Relaxed structures from a DFT study of AlCl3 adsorbed on dried amorphous SiO2, with strained, exposed Si and 1.4 free OH per nm²

They can include metastable forms and reference structures, such as a clean host or a free molecule. Learned potentials proposed many of the starting structures, and made any amorphous part.

A slab (AlCl3H8O58Si29), relaxed in r2SCAN+rVV10 with the first 34 atoms held:
99
Lattice="12.0481 0 0 -0.1842 12.0409 0 0 0 31" pbc="T T F"
H 6.495 8.504 5
H 1.397 2.37 5.221
H 5.891 4.253 5.189
H 11.44 11.547 5.236
O 0.269 11.591 5.618
O 0.771 2.226 5.933
O 8.161 3.645 6.092
H 10.633 4.226 6.212
Si 6.606 3.958 6.436
Si 6.571 8.685 6.449
Si 0.771 0.764 6.654
O 7.192 10.182 6.744
H 2.94 4.14 6.884
Si 9.444 3.98 7.027
O 5.941 2.668 7.147
O 7.549 7.546 7.092
O 5.076 8.57 7.086
O 2.237 0.405 7.21
O 6.488 5.182 7.481
O 9.145 0.083 7.704
O 11.695 0.874 7.784
O 9.067 5.368 7.81
O 3.884 10.753 7.875
O 9.703 2.679 7.951
Si 7.654 6.183 7.968
Si 7.948 10.878 8
Si 3.326 0.06 8.346
Si 10.2 1.178 8.301
Si 4.285 9.267 8.312
O 8.806 9.659 8.647
O 2.967 8.441 8.835
O 6.863 11.426 9.101
O 5.329 9.28 9.562
O 2.308 11.819 9.685
Si 2.977 4.295 8.356
O 3.06 5.888 8.524
Si 5.34 2.507 8.635
O 4.484 1.143 8.651
O 4.336 3.701 9.003
O 1.746 3.639 9.207
O 6.595 2.645 9.647
O 7.393 6.404 9.553
Si 2.862 7.042 9.608
O 10.464 1.075 9.869
O 1.412 6.799 10.295
Si 9.117 9.536 10.274
O 9.175 3.245 10.544
O 4.103 7.124 10.66
O 10.531 10.174 10.717
Si 7.07 11.623 10.682
Si 7.737 2.517 10.757
Si 1.376 3.322 10.768
O 9.02 8.003 10.783
O 8.117 0.938 10.861
Si 10.462 2.294 10.923
O 11.814 3.157 10.883
Si 7.737 7.027 10.999
Si 5.045 8.423 10.96
O 7.959 10.34 11.084
Si 2.039 0.293 11.165
O 2.096 1.932 11.228
O 6.458 7.877 11.53
O 0.323 11.909 11.505
O 5.795 11.922 11.643
O 1.788 4.624 11.681
Si 1.228 6.165 11.783
O 4.31 9.391 12.012
Si 11.342 10.757 12.007
O 8.088 5.916 12.14
O 7.233 2.979 12.195
O 10.216 1.591 12.337
O 2.842 11.645 12.25
O 11.764 6.099 12.387
O 0.206 9.538 12.555
O 1.948 7.318 12.7
Si 3.613 10.439 13.031
O 10.255 11.322 13.136
Si 9.331 0.514 13.224
Si 6.259 0.072 13.28
O 7.695 11.706 13.316
Si 1.207 8.592 13.424
Cl 4.724 5.136 13.476
Si 8.344 5.631 13.712
Si 7.53 2.629 13.751
O 2.449 9.593 13.862
O 4.857 11.174 13.866
O 6.256 1.571 13.982
Si 11.444 6.366 13.979
O 9.81 6.19 14.119
O 8.82 1.737 14.243
O 7.908 4.161 14.263
O 0.101 7.8 14.387
O 7.27 6.582 14.604
H 7.411 7.538 14.64
O 0.1 5.279 14.943
H 11.76 4.408 15.042
Al 5.512 6.115 15.174
Cl 4.853 8.095 15.522
Cl 5.738 4.889 16.86

A slab (AlCl3H8O58Si29), relaxed in r2SCAN+rVV10 with the first 34 atoms held:
99
Lattice="12.0481 0 0 -0.1842 12.0409 0 0 0 31" pbc="T T F"
H 6.495 8.504 5
H 1.397 2.37 5.221
H 5.891 4.253 5.189
H 11.44 11.547 5.236
O 0.269 11.591 5.618
O 0.771 2.226 5.933
O 8.161 3.645 6.092
H 10.633 4.226 6.212
Si 6.606 3.958 6.436
Si 6.571 8.685 6.449
Si 0.771 0.764 6.654
O 7.192 10.182 6.744
H 2.94 4.14 6.884
Si 9.444 3.98 7.027
O 5.941 2.668 7.147
O 7.549 7.546 7.092
O 5.076 8.57 7.086
O 2.237 0.405 7.21
O 6.488 5.182 7.481
O 9.145 0.083 7.704
O 11.695 0.874 7.784
O 9.067 5.368 7.81
O 3.884 10.753 7.875
O 9.703 2.679 7.951
Si 7.654 6.183 7.968
Si 7.948 10.878 8
Si 3.326 0.06 8.346
Si 10.2 1.178 8.301
Si 4.285 9.267 8.312
O 8.806 9.659 8.647
O 2.967 8.441 8.835
O 6.863 11.426 9.101
O 5.329 9.28 9.562
O 2.308 11.819 9.685
Si 2.969 4.291 8.357
O 3.036 5.883 8.543
Si 5.337 2.509 8.632
O 4.48 1.145 8.65
O 4.329 3.702 9.001
O 1.737 3.632 9.205
O 6.586 2.65 9.643
O 7.396 6.4 9.554
Si 2.865 7.049 9.616
O 10.469 1.086 9.871
O 1.416 6.848 10.321
Si 9.104 9.519 10.279
O 9.159 3.253 10.534
O 4.096 7.124 10.677
O 10.523 10.158 10.728
Si 7.071 11.623 10.682
O 8.116 0.939 10.841
Si 7.728 2.516 10.754
Si 1.358 3.319 10.764
O 9.015 7.987 10.789
Si 10.445 2.309 10.923
O 11.8 3.173 10.88
Si 7.736 7 11.021
Si 5.058 8.421 10.954
O 7.952 10.334 11.083
Si 2.03 0.292 11.162
O 2.079 1.932 11.23
O 6.457 7.872 11.518
O 0.321 11.891 11.494
O 5.789 11.922 11.638
O 1.776 4.633 11.67
Si 1.195 6.16 11.77
O 4.31 9.393 11.995
Si 11.313 10.774 12.011
O 7.203 2.958 12.187
O 8.043 5.882 12.155
O 10.196 1.619 12.34
O 11.702 6.106 12.294
O 2.83 11.643 12.253
O 0.17 9.545 12.596
O 1.855 7.274 12.786
Si 3.624 10.443 13.01
O 10.251 11.36 13.128
Si 9.321 0.544 13.237
Si 6.258 0.075 13.275
O 7.692 11.728 13.302
Si 1.19 8.619 13.426
Si 7.494 2.641 13.756
Si 8.201 5.671 13.779
O 2.481 9.55 13.834
Si 11.355 6.212 13.876
O 4.859 11.16 13.86
O 6.225 1.566 13.983
O 9.781 6.037 14.109
O 8.792 1.761 14.248
O 7.748 4.167 14.281
O -0.061 7.779 14.384
O 7.269 6.683 14.607
O 0.192 5.12 14.654
H 7.679 7.502 14.915
Cl 9.199 9.188 15.334
H 0.179 5.138 15.617
Al 11.166 8.585 15.866
Cl 0.411 10.221 16.159
Cl 11.203 6.996 17.262

A slab (AlCl3H8O58Si29), relaxed in r2SCAN+rVV10 with the first 34 atoms held:
99
Lattice="12.0481 0 0 -0.1842 12.0409 0 0 0 31" pbc="T T F"
H 6.495 8.504 5
H 1.397 2.37 5.221
H 5.891 4.253 5.189
H 11.44 11.547 5.236
O 0.269 11.591 5.618
O 0.771 2.226 5.933
O 8.161 3.645 6.092
H 10.633 4.226 6.212
Si 6.606 3.958 6.436
Si 6.571 8.685 6.449
Si 0.771 0.764 6.654
O 7.192 10.182 6.744
H 2.94 4.14 6.884
Si 9.444 3.98 7.027
O 5.941 2.668 7.147
O 7.549 7.546 7.092
O 5.076 8.57 7.086
O 2.237 0.405 7.21
O 6.488 5.182 7.481
O 9.145 0.083 7.704
O 11.695 0.874 7.784
O 9.067 5.368 7.81
O 3.884 10.753 7.875
O 9.703 2.679 7.951
Si 7.654 6.183 7.968
Si 7.948 10.878 8
Si 3.326 0.06 8.346
Si 10.2 1.178 8.301
Si 4.285 9.267 8.312
O 8.806 9.659 8.647
O 2.967 8.441 8.835
O 6.863 11.426 9.101
O 5.329 9.28 9.562
O 2.308 11.819 9.685
Si 2.946 4.279 8.356
O 3.017 5.875 8.506
O 4.485 1.144 8.649
Si 5.335 2.514 8.64
O 4.312 3.698 8.999
O 1.715 3.618 9.211
O 7.362 6.438 9.534
Si 2.862 7.031 9.593
O 6.564 2.667 9.682
O 10.39 1.062 9.88
O 1.42 6.801 10.301
Si 9.164 9.545 10.257
O 9.109 3.224 10.642
O 4.135 7.078 10.616
O 9.043 8.009 10.749
O 10.586 10.15 10.709
Si 7.068 11.594 10.683
Si 1.335 3.289 10.772
Si 7.643 2.542 10.866
O 11.774 3.101 10.904
Si 5.045 8.398 10.938
O 8.004 0.956 10.969
Si 10.399 2.256 10.97
Si 7.757 7.053 10.961
O 8.023 10.357 11.062
Si 2.044 0.274 11.176
O 2.088 1.916 11.237
O 6.463 7.868 11.545
O 0.331 11.893 11.524
O 5.774 11.718 11.64
O 1.758 4.601 11.674
Si 1.227 6.153 11.78
O 8.133 5.91 12.044
O 4.25 9.304 11.993
Si 11.361 10.73 12.026
O 7.082 3.034 12.28
O 2.849 11.605 12.255
O 10.171 1.524 12.372
O 11.769 6.121 12.39
O 0.248 9.513 12.554
O 1.977 7.278 12.707
Si 3.611 10.382 13.022
O 10.268 11.27 13.153
Si 9.292 0.433 13.261
O 7.712 11.538 13.332
Si 6.098 11.942 13.264
Si 1.237 8.561 13.43
Si 8.472 5.593 13.587
Si 7.458 2.611 13.841
O 6.241 1.39 13.874
O 2.479 9.541 13.893
O 4.876 11.013 13.877
Si 11.439 6.401 13.98
H 6.7 7.057 13.982
O 8.348 4.087 14.097
O 9.804 6.37 14.057
O 8.726 1.623 14.278
O 7.174 6.34 14.428
O 0.156 7.789 14.415
O -0.011 5.251 14.942
H 11.524 4.456 15.096
Cl 5.918 3.546 15.417
Al 6.416 5.632 15.964
Cl 4.645 6.732 16.132
Cl 7.895 5.672 17.428

A slab (AlCl3H8O58Si29), relaxed in r2SCAN+rVV10 with the first 34 atoms held:
99
Lattice="12.0481 0 0 -0.1842 12.0409 0 0 0 31" pbc="T T F"
H 6.495 8.504 5
H 1.397 2.37 5.221
H 5.891 4.253 5.189
H 11.44 11.547 5.236
O 0.269 11.591 5.618
O 0.771 2.226 5.933
O 8.161 3.645 6.092
H 10.633 4.226 6.212
Si 6.606 3.958 6.436
Si 6.571 8.685 6.449
Si 0.771 0.764 6.654
O 7.192 10.182 6.744
H 2.94 4.14 6.884
Si 9.444 3.98 7.027
O 5.941 2.668 7.147
O 7.549 7.546 7.092
O 5.076 8.57 7.086
O 2.237 0.405 7.21
O 6.488 5.182 7.481
O 9.145 0.083 7.704
O 11.695 0.874 7.784
O 9.067 5.368 7.81
O 3.884 10.753 7.875
O 9.703 2.679 7.951
Si 7.654 6.183 7.968
Si 7.948 10.878 8
Si 3.326 0.06 8.346
Si 10.2 1.178 8.301
Si 4.285 9.267 8.312
O 8.806 9.659 8.647
O 2.967 8.441 8.835
O 6.863 11.426 9.101
O 5.329 9.28 9.562
O 2.308 11.819 9.685
Si 2.971 4.297 8.357
O 3.056 5.89 8.532
Si 5.338 2.511 8.635
O 4.485 1.144 8.651
O 4.33 3.703 9.002
O 1.74 3.643 9.209
O 7.369 6.421 9.541
O 6.587 2.673 9.65
Si 2.852 7.045 9.614
O 10.476 1.087 9.869
O 1.401 6.805 10.297
Si 9.11 9.544 10.28
O 9.176 3.259 10.529
Si 7.742 2.525 10.745
O 4.093 7.13 10.672
O 10.521 10.177 10.74
Si 7.071 11.636 10.681
O 8.122 0.95 10.813
Si 1.375 3.327 10.772
O 9.009 8.005 10.778
Si 10.46 2.308 10.92
O 11.814 3.169 10.89
Si 7.74 7.019 10.986
Si 5.044 8.428 10.961
O 7.94 10.337 11.083
Si 2.034 0.295 11.164
O 2.098 1.936 11.228
O 0.316 11.919 11.497
O 6.442 7.836 11.56
O 5.795 11.95 11.638
O 1.794 4.633 11.682
Si 1.213 6.171 11.787
O 4.334 9.395 12.027
Si 11.342 10.769 12.023
O 8.08 5.866 12.083
O 7.245 2.971 12.192
O 2.831 11.635 12.249
O 10.195 1.619 12.336
O 11.755 6.103 12.395
O 0.226 9.559 12.562
O 1.949 7.316 12.701
Si 3.618 10.447 13.04
O 10.272 11.357 13.15
Si 9.345 0.54 13.249
Si 6.263 0.1 13.277
O 7.702 11.761 13.283
Si 1.207 8.593 13.432
Si 8.314 5.651 13.678
H 6.62 7.157 13.702
Si 7.54 2.645 13.758
O 2.474 9.574 13.87
O 4.857 11.203 13.858
O 6.256 1.596 13.99
Si 11.418 6.368 13.99
O 9.788 6.147 14.107
O 8.83 1.769 14.267
O 7.837 4.198 14.257
O 7.25 6.783 14.342
O 0.097 7.799 14.378
O 0.073 5.273 14.945
H 11.627 4.499 15.218
Cl 8.75 9.299 15.525
Al 7.322 7.8 15.941
Cl 5.32 8.474 15.95
Cl 7.928 6.33 17.312

A slab (AlCl3H8O58Si29), relaxed in r2SCAN+rVV10 with the first 34 atoms held:
99
Lattice="12.0481 0 0 -0.1842 12.0409 0 0 0 31" pbc="T T F"
H 6.495 8.504 5
H 1.397 2.37 5.221
H 5.891 4.253 5.189
H 11.44 11.547 5.236
O 0.269 11.591 5.618
O 0.771 2.226 5.933
O 8.161 3.645 6.092
H 10.633 4.226 6.212
Si 6.606 3.958 6.436
Si 6.571 8.685 6.449
Si 0.771 0.764 6.654
O 7.192 10.182 6.744
H 2.94 4.14 6.884
Si 9.444 3.98 7.027
O 5.941 2.668 7.147
O 7.549 7.546 7.092
O 5.076 8.57 7.086
O 2.237 0.405 7.21
O 6.488 5.182 7.481
O 9.145 0.083 7.704
O 11.695 0.874 7.784
O 9.067 5.368 7.81
O 3.884 10.753 7.875
O 9.703 2.679 7.951
Si 7.654 6.183 7.968
Si 7.948 10.878 8
Si 3.326 0.06 8.346
Si 10.2 1.178 8.301
Si 4.285 9.267 8.312
O 8.806 9.659 8.647
O 2.967 8.441 8.835
O 6.863 11.426 9.101
O 5.329 9.28 9.562
O 2.308 11.819 9.685
Si 2.932 4.264 8.384
Si 5.341 2.511 8.622
O 3.02 5.857 8.586
O 4.499 1.133 8.66
O 4.299 3.667 9.021
O 1.692 3.59 9.24
O 6.688 2.714 9.488
O 7.395 6.452 9.534
Si 2.88 7.048 9.644
O 10.351 0.993 9.884
Si 9.228 9.567 10.239
O 1.473 6.784 10.411
O 10.755 10.012 10.499
Si 7.669 2.644 10.746
O 4.13 7.147 10.686
Si 7.138 11.662 10.686
Si 1.319 3.202 10.795
O 9.209 3.179 10.8
O 9.051 8.054 10.775
O 7.957 1.073 10.957
O 11.791 2.893 11.017
Si 7.758 7.096 10.966
Si 5.077 8.451 10.96
Si 10.398 2.068 11.087
O 8.216 10.527 11.087
Si 2.083 0.252 11.177
O 2.142 1.879 11.254
O 6.51 7.979 11.492
O 0.394 11.784 11.471
O 1.705 4.502 11.72
O 5.861 11.783 11.69
Si 1.228 6.049 11.835
Si 11.694 10.376 11.772
O 6.865 3.338 11.942
O 0.825 9.229 11.919
O 4.371 9.408 12.031
O 8.055 5.972 12.073
O 2.895 11.639 12.27
O 11.728 6.104 12.352
O 10.195 1.191 12.454
O 2.019 7.011 12.915
Si 3.687 10.457 13.042
O 10.868 10.384 13.144
Si 1.433 8.492 13.225
Si 6.216 0.19 13.284
Si 7.109 3.051 13.513
O 7.648 11.973 13.577
Si 9.137 0.941 13.671
O 6.036 1.779 13.746
Si 8.078 5.926 13.7
O 2.577 9.488 13.832
O 8.541 2.424 13.904
Si 11.275 6.461 13.878
O 4.862 11.247 13.915
O 9.693 6.171 14.055
O -0.064 8.064 14.085
O 7.288 4.545 14.158
O 7.239 7.094 14.41
H 7.732 7.866 14.718
Al 11.081 9.654 14.695
O 0.05 5.644 14.996
Cl 10.174 0.464 15.339
H 11.679 4.893 15.42
Cl 9.342 9.003 15.709
Cl 0.503 10.427 15.992

A slab (H8O58Si29), relaxed in r2SCAN+rVV10 with the first 34 atoms held:
95
Lattice="12.0481 0 0 -0.1842 12.0409 0 0 0 27" pbc="T T F"
H 6.495 8.504 5
H 1.397 2.37 5.221
H 5.891 4.253 5.189
H 11.44 11.547 5.236
O 0.269 11.591 5.618
O 0.771 2.226 5.933
O 8.161 3.645 6.092
H 10.633 4.226 6.212
Si 6.606 3.958 6.436
Si 6.571 8.685 6.449
Si 0.771 0.764 6.654
O 7.192 10.182 6.744
H 2.94 4.14 6.884
Si 9.444 3.98 7.027
O 5.941 2.668 7.147
O 7.549 7.546 7.092
O 5.076 8.57 7.086
O 2.237 0.405 7.21
O 6.488 5.182 7.481
O 9.145 0.083 7.704
O 11.695 0.874 7.784
O 9.067 5.368 7.81
O 3.884 10.753 7.875
O 9.703 2.679 7.951
Si 7.654 6.183 7.968
Si 7.948 10.878 8
Si 3.326 0.06 8.346
Si 10.2 1.178 8.301
Si 4.285 9.267 8.312
O 8.806 9.659 8.647
O 2.967 8.441 8.835
O 6.863 11.426 9.101
O 5.329 9.28 9.562
O 2.308 11.819 9.685
Si 2.982 4.294 8.355
O 3.071 5.887 8.523
Si 5.342 2.504 8.634
O 4.484 1.142 8.651
O 4.339 3.698 9.005
O 1.75 3.639 9.206
O 6.598 2.635 9.643
O 7.39 6.405 9.551
Si 2.863 7.041 9.606
O 10.461 1.074 9.87
O 1.408 6.795 10.279
Si 9.112 9.526 10.275
O 9.171 3.242 10.544
O 4.099 7.122 10.666
O 10.529 10.164 10.722
Si 7.069 11.621 10.682
Si 7.735 2.516 10.759
Si 1.373 3.322 10.765
O 9.015 7.996 10.783
O 8.115 0.936 10.872
Si 10.46 2.295 10.921
O 11.813 3.157 10.875
Si 7.739 7.008 11.01
Si 5.05 8.42 10.955
O 7.957 10.338 11.084
Si 2.03 0.292 11.162
O 2.094 1.932 11.229
O 6.457 7.874 11.525
O 0.313 11.912 11.495
O 5.79 11.92 11.642
O 1.785 4.626 11.679
Si 1.207 6.164 11.766
O 4.314 9.386 12.013
Si 11.337 10.758 12.007
O 8.068 5.894 12.138
O 7.212 2.98 12.188
O 10.222 1.593 12.337
O 2.824 11.635 12.254
O 11.742 6.11 12.351
O 0.222 9.556 12.561
O 1.941 7.307 12.687
Si 3.607 10.433 13.024
O 10.249 11.325 13.134
Si 9.325 0.52 13.218
Si 6.257 0.077 13.277
O 7.69 11.707 13.32
Si 1.197 8.577 13.419
Si 7.527 2.65 13.749
Si 8.249 5.689 13.759
Si 11.401 6.349 13.948
O 2.467 9.558 13.869
O 4.853 11.167 13.864
O 6.251 1.575 13.98
O 9.79 6.146 14.102
O 8.813 1.745 14.232
O 7.845 4.169 14.277
H 7.228 7.568 14.425
O 0.084 7.782 14.364
O 7.219 6.622 14.585
O 0.096 5.254 14.884
H 11.713 4.407 15.009
